Relaxed structures from a DFT study of the etch step CH3Cl(g) → CH3 (on 1 Si) + Cl (on 1 Si) (CH3Cl breaking its C-Cl bond) on bare Si(100), with buckled dimers (p(2×2))

They can include metastable forms and reference structures, such as a clean host or a free molecule. Learned potentials proposed many of the starting structures, and made any amorphous part.

A slab (CClH19Si56), relaxed in r2SCAN+rVV10 with the first 32 atoms held:
77
Lattice="10.8715 0 0 0 10.8715 0 0 0 25" pbc="T T F"
H 0.814 0.797 6.007
H 6.227 0.815 6
H 1.92 1.904 6.007
H 7.338 1.927 6
H 3.515 3.532 6.007
H 8.969 3.509 6
H 4.622 4.638 6.007
H 10.08 4.62 6
H 6.25 6.233 6.007
H 0.791 6.251 6
H 7.356 7.339 6.007
H 1.903 7.362 6
H 3.533 8.945 6
H 8.951 8.968 6.007
H 4.644 10.056 6
H 10.057 10.074 6.007
Si 0 0 6.928
Si 5.436 0 6.928
Si 2.718 2.718 6.928
Si 8.154 2.718 6.928
Si 0 5.436 6.928
Si 5.436 5.436 6.928
Si 2.718 8.154 6.928
Si 8.154 8.154 6.928
Si 4.077 1.359 8.287
Si 9.513 1.359 8.287
Si 1.359 4.077 8.287
Si 6.795 4.077 8.287
Si 4.077 6.795 8.287
Si 9.513 6.795 8.287
Si 1.359 9.513 8.287
Si 6.795 9.513 8.287
Si 8.145 0.012 9.645
Si 5.482 2.675 9.643
Si 10.826 2.764 9.644
Si 2.706 5.444 9.646
Si 8.163 5.426 9.646
Si 0.043 8.107 9.643
Si 5.389 8.2 9.64
Si 2.729 10.86 9.642
Si 1.338 1.378 10.899
Si 4.101 4.058 10.905
Si 6.77 6.819 10.899
Si 9.53 9.487 10.904
Si 6.822 1.346 11.098
Si 9.493 4.097 11.102
Si 1.373 6.769 11.098
Si 4.056 9.534 11.097
Si 2.723 2.71 12.225
Si 5.438 5.436 12.227
Si 8.153 8.151 12.227
Si 0.006 10.866 12.224
Si 5.449 -0.001 12.495
Si 8.155 2.727 12.517
Si 10.863 5.436 12.517
Si 2.718 8.142 12.496
Si 9.666 1.348 13.755
Si 4.102 1.508 13.751
Si 1.372 3.925 13.754
Si 6.648 4.113 13.753
Si 4.233 6.806 13.757
Si 9.478 6.943 13.754
Si 6.786 9.358 13.756
Si 1.208 9.489 13.752
Si 2.063 0.656 14.476
Si 3.434 4.745 14.482
Si 8.847 10.157 14.481
Si 7.481 6.109 14.699
Si 0.495 2.224 15.181
Si 5.002 3.172 15.2
Si 5.835 7.757 15.248
Si 10.418 8.588 15.204
H 10.074 4.727 16.207
H 8.797 3.456 16.287
C 9.269 4.293 16.792
Cl 7.998 5.585 16.96
H 9.587 4.04 17.797

A slab (CClH19Si56), relaxed in r2SCAN+rVV10 with the first 32 atoms held:
77
Lattice="10.8715 0 0 0 10.8715 0 0 0 25" pbc="T T F"
H 0.814 0.797 6.007
H 6.227 0.815 6
H 1.92 1.904 6.007
H 7.338 1.927 6
H 3.515 3.532 6.007
H 8.969 3.509 6
H 4.622 4.638 6.007
H 10.08 4.62 6
H 6.25 6.233 6.007
H 0.791 6.251 6
H 7.356 7.339 6.007
H 1.903 7.362 6
H 3.533 8.945 6
H 8.951 8.968 6.007
H 4.644 10.056 6
H 10.057 10.074 6.007
Si 0 0 6.928
Si 5.436 0 6.928
Si 2.718 2.718 6.928
Si 8.154 2.718 6.928
Si 0 5.436 6.928
Si 5.436 5.436 6.928
Si 2.718 8.154 6.928
Si 8.154 8.154 6.928
Si 4.077 1.359 8.287
Si 9.513 1.359 8.287
Si 1.359 4.077 8.287
Si 6.795 4.077 8.287
Si 4.077 6.795 8.287
Si 9.513 6.795 8.287
Si 1.359 9.513 8.287
Si 6.795 9.513 8.287
Si 8.143 0.011 9.644
Si 5.483 2.671 9.64
Si 10.827 2.763 9.645
Si 2.708 5.446 9.644
Si 8.165 5.425 9.645
Si 0.046 8.109 9.642
Si 5.39 8.198 9.645
Si 2.727 10.86 9.645
Si 1.339 1.38 10.904
Si 4.101 4.053 10.896
Si 6.773 6.813 10.903
Si 9.535 9.493 10.901
Si 6.816 1.339 11.098
Si 9.491 4.098 11.102
Si 1.379 6.776 11.098
Si 4.055 9.534 11.101
Si 10.869 0.001 12.23
Si 2.718 2.72 12.221
Si 5.434 5.436 12.223
Si 8.152 8.157 12.224
Si 5.429 0.01 12.505
Si 8.147 2.723 12.509
Si 0.002 5.437 12.505
Si 2.716 8.152 12.509
Si 1.382 3.93 13.734
Si 4.223 6.771 13.736
Si 9.662 1.369 13.763
Si 4.076 1.522 13.762
Si 6.626 4.068 13.766
Si 9.509 6.945 13.755
Si 6.796 9.377 13.751
Si 1.208 9.514 13.763
Si 2.019 0.708 14.482
Si 7.447 6.126 14.474
Si 8.854 10.181 14.496
Si 3.358 4.795 14.672
Si 0.456 2.287 15.195
Si 5.88 7.707 15.176
Si 10.42 8.6 15.212
Si 4.998 3.144 15.256
Cl 2.506 5.502 16.841
H 4.579 6.432 17.504
H 4.474 4.662 17.83
C 3.969 5.622 17.896
H 3.595 5.829 18.894

A slab (CClH21Si56), relaxed in r2SCAN+rVV10 with the first 32 atoms held:
79
Lattice="10.8715 0 0 0 10.8715 0 0 0 25" pbc="T T F"
H 0.814 0.798 6.007
H 6.227 0.815 6
H 1.92 1.904 6.007
H 7.338 1.927 6
H 3.515 3.532 6.007
H 8.969 3.509 6
H 4.622 4.638 6.007
H 10.08 4.62 6
H 6.25 6.233 6.007
H 0.791 6.251 6
H 7.356 7.339 6.007
H 1.903 7.362 6
H 3.533 8.945 6
H 8.951 8.968 6.007
H 4.644 10.056 6
H 10.057 10.074 6.007
Si 0 0 6.928
Si 5.436 0 6.928
Si 2.718 2.718 6.928
Si 8.154 2.718 6.928
Si 0 5.436 6.928
Si 5.436 5.436 6.928
Si 2.718 8.154 6.928
Si 8.154 8.154 6.928
Si 4.077 1.359 8.287
Si 9.513 1.359 8.287
Si 1.359 4.077 8.287
Si 6.795 4.077 8.287
Si 4.077 6.795 8.287
Si 9.513 6.795 8.287
Si 1.359 9.513 8.287
Si 6.795 9.513 8.287
Si 8.141 0.012 9.648
Si 5.467 2.688 9.65
Si 10.83 2.759 9.636
Si 2.706 5.449 9.648
Si 8.172 5.418 9.64
Si 0.031 8.123 9.65
Si 5.394 8.196 9.636
Si 2.736 10.854 9.64
Si 1.344 1.375 10.886
Si 4.086 4.068 10.932
Si 6.779 6.811 10.885
Si 9.523 9.504 10.932
Si 6.808 1.345 11.088
Si 9.502 4.088 11.097
Si 1.374 6.782 11.088
Si 4.066 9.524 11.098
Si 2.728 2.681 12.229
Si 5.471 5.43 12.227
Si 8.16 8.12 12.227
Si 0.038 10.861 12.228
Si 5.431 0.013 12.498
Si 8.149 2.715 12.497
Si 0.003 5.441 12.496
Si 2.705 8.159 12.498
Si 9.64 1.321 13.731
Si 1.394 3.95 13.732
Si 6.681 4.112 13.749
Si 4.183 6.752 13.728
Si 9.479 6.909 13.748
Si 6.837 9.407 13.728
Si 4.028 1.468 13.759
Si 1.251 9.563 13.759
Si 3.475 4.67 14.491
Si 8.92 10.113 14.492
Si 2.251 0.468 14.939
Si 7.696 5.895 14.906
Si 0.548 2.169 15.035
Si 5.993 7.597 14.972
Si 5.037 3.116 15.149
Si 10.476 8.552 15.15
H 2.618 0.101 16.341
H 5.623 7.967 16.367
C 0.063 2.649 16.799
Cl 8.233 5.36 16.849
H 9.86 2.54 16.951
H 0.327 3.687 17.006
H 0.581 2.01 17.516

A slab (CClH19Si56), relaxed in r2SCAN+rVV10 with the first 32 atoms held:
77
Lattice="10.8715 0 0 0 10.8715 0 0 0 25" pbc="T T F"
H 0.814 0.798 6.007
H 6.227 0.815 6
H 1.92 1.904 6.007
H 7.338 1.927 6
H 3.515 3.532 6.007
H 8.969 3.509 6
H 4.622 4.638 6.007
H 10.08 4.62 6
H 6.25 6.233 6.007
H 0.791 6.251 6
H 7.356 7.339 6.007
H 1.903 7.362 6
H 3.533 8.945 6
H 8.951 8.968 6.007
H 4.644 10.056 6
H 10.057 10.074 6.007
Si 0 0 6.928
Si 5.436 0 6.928
Si 2.718 2.718 6.928
Si 8.154 2.718 6.928
Si 0 5.436 6.928
Si 5.436 5.436 6.928
Si 2.718 8.154 6.928
Si 8.154 8.154 6.928
Si 4.077 1.359 8.287
Si 9.513 1.359 8.287
Si 1.359 4.077 8.287
Si 6.795 4.077 8.287
Si 4.077 6.795 8.287
Si 9.513 6.795 8.287
Si 1.359 9.513 8.287
Si 6.795 9.513 8.287
Si 8.142 0.011 9.646
Si 5.467 2.688 9.648
Si 10.833 2.756 9.64
Si 2.707 5.448 9.645
Si 8.17 5.419 9.643
Si 0.029 8.125 9.648
Si 5.395 8.195 9.636
Si 2.735 10.854 9.639
Si 1.346 1.37 10.893
Si 4.086 4.068 10.931
Si 6.778 6.814 10.892
Si 9.523 9.506 10.934
Si 6.812 1.347 11.082
Si 9.502 4.086 11.096
Si 1.371 6.78 11.081
Si 4.066 9.525 11.093
Si 2.729 2.68 12.231
Si 5.474 5.427 12.232
Si 8.166 8.116 12.233
Si 0.037 10.864 12.239
Si 5.434 0.016 12.487
Si 8.15 2.712 12.496
Si 0.005 5.441 12.492
Si 2.701 8.159 12.486
Si 9.634 1.324 13.739
Si 1.397 3.954 13.726
Si 6.685 4.106 13.749
Si 4.167 6.759 13.725
Si 6.835 9.421 13.727
Si 4.046 1.467 13.755
Si 9.484 6.902 13.75
Si 1.248 9.541 13.758
Si 3.475 4.673 14.478
Si 8.92 10.111 14.487
Si 2.246 0.471 14.866
Si 7.7 5.887 14.899
Si 6.004 7.585 14.905
Si 0.565 2.162 15.02
Si 5.037 3.122 15.147
Si 10.471 8.544 15.155
C 0.131 2.652 16.779
H 10.31 3.495 16.795
Cl 8.204 5.38 16.858
H 10.545 1.812 17.305
H 1.04 2.937 17.313
